Relaxed surfaces of Ta3Se4 (P63/m)

Miller indices refer to the conventional cell with roughly a = 10.1 Å, c = 3.5 Å. A slab's termination, or an adsorbate's site, needn't be the most stable one. Unless it was free, the lattice is the bulk crystal's, which may come from another functional.

A (10-10) slab with H added as an adsorbate (1 H, 16 Se and 12 Ta atoms), relaxed in RPBE with the first 18 atoms held:
29
Lattice="6.9047 0 0 0 10.2645 0 0 0 22.2362" pbc="T T F"
Se 0.863 3.073 6.262
Se 4.315 3.073 6.262
Se 2.589 0.013 6.53
Se 6.042 0.013 6.53
Se 2.589 6.419 6.66
Se 6.042 6.419 6.66
Ta 0.863 8.329 7.192
Ta 4.315 8.329 7.192
Ta 2.589 3.77 8.083
Ta 6.042 3.77 8.083
Ta 0.863 1.431 8.281
Ta 4.315 1.431 8.281
Ta 2.589 7.231 9.207
Ta 6.042 7.231 9.207
Se 0.863 5.132 9.648
Se 4.315 5.132 9.648
Se 0.863 9.163 9.562
Se 4.315 9.163 9.562
Se 2.589 2.114 10.134
Se 6.042 2.119 10.133
Ta 2.589 4.473 11.69
Ta 6.042 4.414 11.767
Se 2.59 7.166 12.016
Se 6.041 7.073 12.105
Se 0.879 3.226 13.299
Se 4.3 3.225 13.298
Ta 0.954 5.753 13.443
Ta 4.225 5.752 13.444
H 2.589 5.73 14.608

A (10-10) slab with H added as an adsorbate (1 H, 16 Se and 12 Ta atoms), relaxed in RPBE with the first 18 atoms held:
29
Lattice="6.9047 0 0 0 10.2645 0 0 0 22.2362" pbc="T T F"
Se 0.863 3.073 6.262
Se 4.315 3.073 6.262
Se 2.589 0.013 6.53
Se 6.042 0.013 6.53
Se 2.589 6.419 6.66
Se 6.042 6.419 6.66
Ta 0.863 8.329 7.192
Ta 4.315 8.329 7.192
Ta 2.589 3.77 8.083
Ta 6.042 3.77 8.083
Ta 0.863 1.431 8.281
Ta 4.315 1.431 8.281
Ta 2.589 7.231 9.207
Ta 6.042 7.231 9.207
Se 0.863 5.132 9.648
Se 4.315 5.132 9.648
Se 0.863 9.163 9.562
Se 4.315 9.163 9.562
Se 2.611 2.104 10.131
Se 6.02 2.104 10.131
Ta 2.752 4.408 11.729
Ta 5.879 4.408 11.729
Se 2.596 7.085 12.034
Se 6.035 7.085 12.034
Se 0.863 3.25 13.167
Ta 4.315 5.699 13.426
Ta 0.863 5.761 13.393
Se 4.315 3.197 13.488
H 0.863 5.929 15.209

A (10-10) slab with OH added as an adsorbate (1 H, 1 O, 16 Se and 12 Ta atoms), relaxed in RPBE with the first 18 atoms held:
30
Lattice="6.9047 0 0 0 10.2645 0 0 0 22.2362" pbc="T T F"
Se 0.863 3.073 6.262
Se 4.315 3.073 6.262
Se 2.589 0.013 6.53
Se 6.042 0.013 6.53
Se 2.589 6.419 6.66
Se 6.042 6.419 6.66
Ta 0.863 8.329 7.192
Ta 4.315 8.329 7.192
Ta 2.589 3.77 8.083
Ta 6.042 3.77 8.083
Ta 0.863 1.431 8.281
Ta 4.315 1.431 8.281
Ta 2.589 7.231 9.207
Ta 6.042 7.231 9.207
Se 0.863 5.132 9.648
Se 4.315 5.132 9.648
Se 0.863 9.163 9.562
Se 4.315 9.163 9.562
Se 2.61 2.105 10.13
Se 6.019 2.104 10.131
Ta 2.746 4.409 11.734
Ta 5.879 4.408 11.73
Se 2.594 7.089 12.041
Se 6.049 7.089 12.043
Se 0.86 3.244 13.162
Ta 4.318 5.71 13.414
Ta 0.867 5.757 13.438
Se 4.315 3.207 13.496
O 0.798 6.044 15.351
H 0.96 5.458 16.105

A (10-10) slab with N added as an adsorbate (1 N, 16 Se and 12 Ta atoms), relaxed in RPBE with the first 18 atoms held:
29
Lattice="6.9047 0 0 0 10.2645 0 0 0 22.2362" pbc="T T F"
Se 0.863 3.073 6.262
Se 4.315 3.073 6.262
Se 2.589 0.013 6.53
Se 6.042 0.013 6.53
Se 2.589 6.419 6.66
Se 6.042 6.419 6.66
Ta 0.863 8.329 7.192
Ta 4.315 8.329 7.192
Ta 2.589 3.77 8.083
Ta 6.042 3.77 8.083
Ta 0.863 1.431 8.281
Ta 4.315 1.431 8.281
Ta 2.589 7.231 9.207
Ta 6.042 7.231 9.207
Se 0.863 5.132 9.648
Se 4.315 5.132 9.648
Se 0.863 9.163 9.562
Se 4.315 9.163 9.562
Se 2.59 2.143 10.147
Se 6.041 2.094 10.136
Ta 6.034 4.435 11.583
Ta 2.597 4.602 11.63
N 6.039 6.54 11.999
Se 2.593 7.3 12.105
Ta 0.609 6.126 13.243
Se 0.897 3.569 13.282
Se 4.28 3.563 13.295
Ta 4.568 6.12 13.252
Se 6.05 6.492 15.267

A (10-10) slab with Cl added as an adsorbate (1 Cl, 16 Se and 12 Ta atoms), relaxed in RPBE with the first 18 atoms held:
29
Lattice="6.9047 0 0 0 10.2645 0 0 0 22.2362" pbc="T T F"
Se 0.863 3.073 6.262
Se 4.315 3.073 6.262
Se 2.589 0.013 6.53
Se 6.042 0.013 6.53
Se 2.589 6.419 6.66
Se 6.042 6.419 6.66
Ta 0.863 8.329 7.192
Ta 4.315 8.329 7.192
Ta 2.589 3.77 8.083
Ta 6.042 3.77 8.083
Ta 0.863 1.431 8.281
Ta 4.315 1.431 8.281
Ta 2.589 7.231 9.207
Ta 6.042 7.231 9.207
Se 0.863 5.132 9.648
Se 4.315 5.132 9.648
Se 0.863 9.163 9.562
Se 4.315 9.163 9.562
Se 2.589 2.11 10.132
Se 6.043 2.119 10.133
Ta 2.59 4.464 11.681
Ta 6.046 4.398 11.768
Se 2.589 7.159 11.987
Se 6.042 7.036 12.146
Se 0.875 3.22 13.297
Se 4.308 3.219 13.293
Ta 1.007 5.745 13.448
Ta 4.172 5.743 13.448
Cl 2.593 5.748 15.456

A (10-10) slab with Cl added as an adsorbate (1 Cl, 16 Se and 12 Ta atoms), relaxed in RPBE with the first 18 atoms held:
29
Lattice="6.9047 0 0 0 10.2645 0 0 0 22.2362" pbc="T T F"
Se 0.863 3.073 6.262
Se 4.315 3.073 6.262
Se 2.589 0.013 6.53
Se 6.042 0.013 6.53
Se 2.589 6.419 6.66
Se 6.042 6.419 6.66
Ta 0.863 8.329 7.192
Ta 4.315 8.329 7.192
Ta 2.589 3.77 8.083
Ta 6.042 3.77 8.083
Ta 0.863 1.431 8.281
Ta 4.315 1.431 8.281
Ta 2.589 7.231 9.207
Ta 6.042 7.231 9.207
Se 0.863 5.132 9.648
Se 4.315 5.132 9.648
Se 0.863 9.163 9.562
Se 4.315 9.163 9.562
Se 2.609 2.108 10.131
Se 6.022 2.108 10.131
Ta 2.736 4.418 11.732
Ta 5.895 4.418 11.732
Se 2.587 7.09 12.038
Se 6.044 7.09 12.038
Se 0.863 3.252 13.165
Ta 4.315 5.72 13.421
Ta 0.863 5.767 13.426
Se 4.315 3.213 13.473
Cl 0.863 6.19 15.726

A (10-10) slab (16 Se and 12 Ta atoms), relaxed in r2SCAN with the first 11 atoms held:
28
Lattice="3.4349 0 0 0 10.1123 0 0 0 30.8907" pbc="T T F"
Ta 2.576 4.394 12.865
Se 2.576 6.981 13.217
Se 0.859 3.132 14.331
Ta 0.859 5.718 14.683
Se 0.859 8.064 16.207
Se 2.576 5.056 16.693
Se 2.576 1.084 16.764
Ta 0.859 2.985 17.125
Ta 2.576 8.703 18.034
Ta 0.859 6.466 18.271
Ta 2.576 2.071 19.18
Se 0.859 3.134 7.447
Se 2.576 0.055 7.766
Se 2.576 6.433 7.973
Ta 0.859 8.295 8.549
Ta 2.576 3.812 9.252
Ta 0.859 1.435 9.384
Ta 2.576 7.244 10.502
Se 0.859 5.15 10.841
Se 0.859 9.16 10.958
Se 2.576 2.14 11.222
Se 0.859 3.971 19.544
Se 0.859 0.003 19.619
Se 2.576 7.103 20.1
Ta 2.576 9.424 21.687
Se 2.576 1.966 22.024
Se 0.859 8.186 23.228
Ta 0.859 0.557 23.326

A (21-31) slab (40 Se and 30 Ta atoms), relaxed in r2SCAN:
70
Lattice="10.6797 0 0 -2.578 11.9502 0 0 0 26.8258" pbc="T T F"
Se 6.412 3.095 6.963
Se 4.126 10.45 7.827
Se 5.496 7.089 7.873
Se 8.955 7.38 8.083
Ta 7.107 5.092 8.442
Ta 6.309 0.901 8.461
Se 1.906 8.019 8.731
Se 3.733 1.001 9
Se 2.736 4.607 8.965
Ta 5.019 3.257 9.138
Se 9.43 3.932 9.091
Ta 1.976 10.605 9.142
Ta 0.051 6.133 9.253
Ta 4.743 5.833 9.877
Ta 4.399 8.553 9.874
Se 8.01 0.812 10.309
Se 6.791 9.391 10.3
Se -0.428 10.143 10.263
Ta -1.554 7.852 10.684
Ta 7.361 3.29 10.839
Se 7.225 5.967 10.865
Ta 5.486 1.076 11.117
Ta 1.135 8.353 11.365
Se 3.024 10.33 11.357
Se 0.05 6.044 11.744
Se 4.823 3.563 11.761
Se 3.46 6.998 11.787
Ta 5.827 7.901 12.237
Ta 5.564 10.663 12.198
Se 7.889 11.622 12.677
Se 3.298 0.474 12.783
Se 9.112 3.041 12.753
Ta -0.421 10.117 12.869
Ta 8.448 5.502 13.253
Se 8.383 8.21 13.27
Se 6.716 0.642 13.556
Ta 6.651 3.35 13.573
Se 1.121 8.378 14.043
Ta 2.262 10.685 13.957
Se 5.987 5.811 14.073
Se 4.632 9.18 14.148
Ta 9.272 0.951 14.589
Ta 6.957 10.139 14.628
Se 0.959 1.854 15.039
Se 4.369 2.808 15.081
Se -0.404 5.288 15.064
Ta 3.284 0.499 15.461
Se -1.183 10.472 15.468
Ta -1.067 7.775 15.708
Se 7.874 2.885 15.96
Ta 7.738 5.562 15.987
Ta 5.974 1 16.142
Se 7.089 8.04 16.517
Se 5.73 11.411 16.526
Se 2.269 10.659 16.563
Ta -0.324 3.019 16.949
Ta 0.02 0.299 16.952
Ta 4.368 2.719 17.572
Se 5.669 4.919 17.734
Ta -0.6 5.594 17.688
Ta -0.135 10.197 17.684
Se 0.686 7.851 17.826
Se 1.683 4.244 17.86
Se 2.513 0.833 18.095
Ta 7.991 3.76 18.383
Ta 8.79 7.951 18.365
Se 6.144 1.472 18.743
Se 9.603 1.763 18.953
Se 8.395 10.352 18.999
Se 8.687 5.757 19.863

A (30-31) slab (40 Se and 30 Ta atoms), relaxed in r2SCAN:
70
Lattice="10.1123 0 0 5.0561 13.5234 0 0 0 27.0257" pbc="T T F"
Se 3.721 2.893 7.36
Se 7.074 4.526 8.039
Se 10.021 13.371 8.329
Se 11.803 8.637 8.681
Ta 6.069 2.325 8.759
Ta 2.203 4.151 8.985
Se 8.183 10.383 9.103
Ta 10.655 10.878 9.101
Se 10.111 5.649 9.361
Ta 3.275 1.517 9.487
Se 7.991 0.954 9.623
Ta 9.501 8.3 9.596
Se 4.001 5.727 9.66
Ta 8.609 3.435 9.765
Se 7.113 7.259 10.26
Se 1.073 2.453 10.509
Ta 6.457 4.782 10.622
Se 5.008 2.469 10.983
Ta 12.144 6.696 11.029
Ta 10.735 13.406 11.032
Se 12.062 11.213 11.161
Se 8.143 13.105 11.311
Ta 9.439 10.854 11.424
Ta 2.961 4.117 11.536
Se 3.907 8.316 11.838
Ta 8.735 5.992 11.867
Se 10.15 8.289 11.991
Se 8.082 3.525 12.243
Se 7.07 9.937 12.614
Ta 6.499 7.451 12.783
Se 11.159 5.142 12.895
Se 5.048 5.167 12.951
Se 6.972 0.354 13.289
Ta 12.238 9.423 13.355
Ta 4.387 0.005 13.511
Ta 5.725 2.612 13.514
Se 3.141 2.263 13.736
Ta 2.931 6.718 13.67
Se 10.121 10.973 14.075
Se 14.122 10.999 14.131
Ta 8.67 8.69 14.243
Se 8.098 6.204 14.412
Se 7.087 12.616 14.783
Se 5.018 7.851 15.035
Se 11.262 7.825 15.187
Ta 6.433 10.149 15.159
Ta 12.208 12.024 15.489
Ta 5.73 5.287 15.602
Se 7.026 3.036 15.714
Se 3.107 4.928 15.865
Se 5.104 0.148 16.042
Ta 4.434 2.735 15.994
Ta 13.137 9.445 15.997
Ta 8.711 11.359 16.403
Se 9.039 0.165 16.516
Se 8.055 8.882 16.766
Ta 6.56 12.706 17.261
Se 2.121 1.664 17.403
Ta 5.667 7.841 17.43
Se 11.167 10.414 17.365
Ta 6.837 1.101 17.538
Se 5.057 10.491 17.664
Ta 4.513 5.263 17.925
Se 6.985 5.758 17.923
Ta 12.966 11.99 18.041
Ta 4.043 0.293 18.267
Se 3.365 7.504 18.344
Se 5.147 2.77 18.696
Se 8.094 11.615 18.986
Se 11.447 13.248 19.666

A (13-40) slab (40 Se and 30 Ta atoms), relaxed in r2SCAN with the first 28 atoms held:
70
Lattice="3.4349 0 0 0 36.4604 0 0 0 26.8301" pbc="T T F"
Se 0.859 22.437 11.391
Ta 2.576 12.78 11.71
Ta 0.859 26.299 11.817
Se 0.859 35.059 11.775
Se 2.576 10.185 11.989
Se 2.576 31.886 11.987
Ta 0.859 29.954 12.093
Ta 2.576 20.53 12.308
Se 0.859 3.838 12.412
Se 0.859 18.598 12.414
Se 2.576 15.424 12.626
Ta 2.576 24.185 12.584
Ta 0.859 1.243 12.691
Se 2.576 28.046 13.01
Se 0.859 12.621 13.82
Ta 2.576 2.964 14.139
Ta 0.859 16.483 14.246
Se 0.859 25.243 14.204
Se 2.576 0.369 14.418
Se 2.576 22.069 14.416
Ta 0.859 20.137 14.522
Ta 2.576 10.714 14.737
Se 0.859 8.782 14.843
Se 0.859 30.482 14.841
Ta 2.576 14.368 15.013
Se 2.576 5.608 15.055
Ta 0.859 27.887 15.12
Se 2.576 18.23 15.439
Se 0.859 4.059 7.388
Se 0.859 23.448 7.422
Se 0.859 7.833 7.728
Ta 0.859 21.015 7.924
Se 2.576 35.323 7.852
Ta 2.576 5.811 8.197
Se 2.576 10.876 8.221
Se 0.859 32.235 8.806
Ta 2.576 22.617 9.216
Se 2.576 19.959 9.525
Ta 0.859 36.227 9.534
Ta 2.576 8.736 9.581
Ta 0.859 4.532 9.921
Se 0.859 28.531 9.87
Ta 2.576 30.478 9.923
Se 0.859 13.634 10.006
Ta 2.576 33.963 10.096
Ta 0.859 11 10.206
Se 2.576 25.261 10.191
Se 2.576 1.621 10.436
Se 2.576 6.334 10.735
Se 0.859 34.333 16.096
Se 0.859 2.586 16.394
Se 0.859 15.407 16.639
Ta 2.576 29.667 16.624
Ta 0.859 6.704 16.734
Se 2.576 27.033 16.824
Ta 0.859 10.19 16.907
Ta 2.576 36.135 16.909
Se 2.576 12.136 16.96
Ta 0.859 31.931 17.249
Ta 2.576 4.44 17.296
Se 0.859 20.708 17.305
Ta 0.859 18.051 17.615
Se 2.576 8.432 18.024
Se 0.859 29.792 18.609
Ta 0.859 34.856 18.633
Ta 2.576 19.652 18.907
Se 0.859 5.344 18.979
Se 2.576 32.834 19.102
Se 2.576 0.148 19.442
Se 2.576 17.219 19.408

A (12-31) slab (40 Se and 30 Ta atoms), relaxed in r2SCAN:
70
Lattice="10.6797 0 0 2.578 11.9502 0 0 0 28.499" pbc="T T F"
Se 6.431 7.212 7.816
Se 9.01 9.586 8.027
Se 2.461 7.653 8.189
Se 3.14 1.112 9.233
Se 4.103 4.811 9.197
Ta 10.903 8.281 9.233
Se 6.835 0.676 9.587
Ta 7.5 10.87 9.611
Ta 7.921 7.835 9.672
Ta 4.89 7.367 9.804
Se 4.837 9.939 9.797
Ta 5.066 2.473 9.851
Ta 1.741 6.026 9.956
Se 9.881 6.184 10.363
Se 11.957 10.114 10.617
Se 1.633 3.808 11.487
Se 6.499 6.34 11.466
Ta 6.435 8.945 11.641
Ta 9.576 10.495 11.617
Ta 3.376 1.925 11.823
Se 3.015 7.139 11.771
Ta 11.067 7.991 11.927
Ta 4.081 4.649 11.955
Ta 3.664 9.732 12.137
Se 7.115 11.47 12.1
Se 1.158 0.329 12.196
Se 5.855 2.818 12.204
Se 8.27 0.348 13.013
Se 8.755 8.501 13.059
Se 5.127 8.56 13.927
Ta 5.935 0.716 14.026
Ta 2.263 4.136 13.994
Se 11.187 6.017 13.985
Se 12.384 9.314 13.978
Ta 5.187 11.132 14.057
Ta 13.227 11.883 14.442
Se 3.451 1.751 14.521
Se 4.649 5.048 14.514
Ta 2.893 6.929 14.505
Ta 9.901 10.348 14.473
Se 10.709 2.504 14.572
Se 7.081 2.564 15.44
Se 7.566 10.717 15.486
Se 9.98 8.247 16.295
Se 3.998 10.735 16.303
Ta 1.492 1.333 16.362
Se 11.298 11.544 16.398
Ta 11.754 6.416 16.543
Ta 4.769 3.074 16.572
Se 2.141 3.926 16.728
Ta 12.46 9.14 16.676
Ta 6.259 0.57 16.882
Ta 9.4 2.12 16.858
Se 9.336 4.724 17.033
Se 3.523 7.257 17.012
Se 3.879 0.95 17.882
Se 5.955 4.881 18.136
Ta 3.415 5.038 18.543
Ta 10.77 8.592 18.648
Se 0.319 1.126 18.702
Ta 10.945 3.697 18.695
Ta 7.915 3.23 18.827
Ta 8.335 0.194 18.888
Se 9 10.388 18.912
Ta 4.932 2.783 19.266
Se 11.732 6.254 19.302
Se 12.696 9.953 19.266
Se 2.695 3.411 20.31
Se 6.826 1.479 20.472
Se 9.405 3.853 20.683

A (11-20) slab (24 Se and 18 Ta atoms), relaxed in r2SCAN with the first 20 atoms held:
42
Lattice="3.4349 0 0 0 17.515 0 0 0 30.9095" pbc="T T F"
Ta 2.576 7.848 12.084
Se 0.859 14.525 12.506
Ta 2.576 4.26 12.832
Se 0.859 9.314 13.347
Se 0.859 2.434 13.47
Ta 0.859 12.109 13.494
Se 2.576 6.324 14.431
Ta 2.576 14.164 14.407
Se 2.576 16.958 14.554
Ta 0.859 4.497 15.069
Se 2.576 11.748 15.395
Ta 0.859 0.909 15.817
Se 2.576 2.919 16.479
Se 0.859 14.596 16.479
Ta 2.576 16.606 17.14
Se 0.859 5.767 17.562
Ta 2.576 13.018 17.888
Se 0.859 0.557 18.403
Se 0.859 11.191 18.527
Ta 0.859 3.351 18.55
Se 0.859 5.684 7.33
Ta 2.576 13.058 7.929
Se 0.859 11.187 8.35
Ta 0.859 3.488 8.495
Ta 2.576 5.39 9.284
Se 2.576 15.161 9.256
Se 2.576 8.201 9.493
Ta 0.859 13.316 9.969
Se 2.576 2.927 10.327
Ta 0.859 9.667 10.762
Se 0.859 5.834 11.419
Se 2.576 11.678 11.414
Ta 2.576 5.489 19.536
Se 2.576 8.348 19.488
Se 2.576 15.028 19.618
Ta 0.859 13.151 20.109
Se 2.576 3.081 20.453
Ta 0.859 9.849 20.856
Se 0.859 5.84 21.644
Se 2.576 11.821 21.687
Ta 2.576 7.812 21.96
Se 0.859 9.103 23.378

A (10-11) slab (32 Se and 24 Ta atoms), relaxed in r2SCAN:
56
Lattice="10.1123 0 0 5.0561 9.407 0 0 0 27.158" pbc="T T F"
Se 3.803 4.738 7.302
Se 10.055 5.193 7.397
Se 11.81 8.047 7.979
Se 7.816 2.2 8.3
Ta 6.089 3.967 8.345
Se 7.022 6.26 8.714
Ta 9.458 7.417 8.654
Ta 3.187 2.81 8.774
Se 3.198 0.195 9.021
Ta 12.082 5.323 9.156
Ta 5.745 0.58 9.262
Ta 8.684 4.408 9.552
Se 11.111 3.056 9.994
Se 5.089 2.913 10.308
Se 3.934 6.281 10.592
Se 10.128 6.27 10.725
Ta 6.424 5.124 11.033
Ta 9.459 8.789 11.36
Se 12.052 9.214 11.37
Ta 2.964 4 11.487
Se 8.049 3.234 11.84
Se 7.095 7.421 12.02
Ta 12.203 6.567 12.359
Se 3.142 1.386 12.484
Ta 5.748 1.751 12.503
Ta 8.686 5.51 12.832
Se 5.039 4.289 13.326
Se 11.223 4.334 13.297
Se 10.129 7.626 13.832
Se 14.058 7.581 13.861
Ta 6.482 6.405 14.326
Ta 4.365 0.757 14.655
Se 6.97 1.122 14.674
Ta 2.965 5.349 14.799
Se 8.073 4.495 15.138
Se 7.119 8.681 15.318
Ta 12.205 7.916 15.671
Se 3.116 2.702 15.788
Ta 5.709 3.126 15.798
Ta 8.744 6.791 16.125
Se 5.04 5.645 16.433
Se 11.234 5.635 16.566
Se 10.079 9.002 16.85
Se 14.17 8.859 17.164
Ta 6.484 7.508 17.605
Ta 4.368 1.928 17.896
Ta 13.199 6.593 18.002
Se 6.915 2.313 18.137
Se 8.147 5.656 18.444
Ta 11.981 9.106 18.384
Ta 5.71 4.498 18.504
Ta 9.079 7.948 18.813
Se 2.297 0.308 18.858
Se 3.358 3.868 19.179
Se 5.113 6.723 19.761
Se 11.365 7.178 19.856
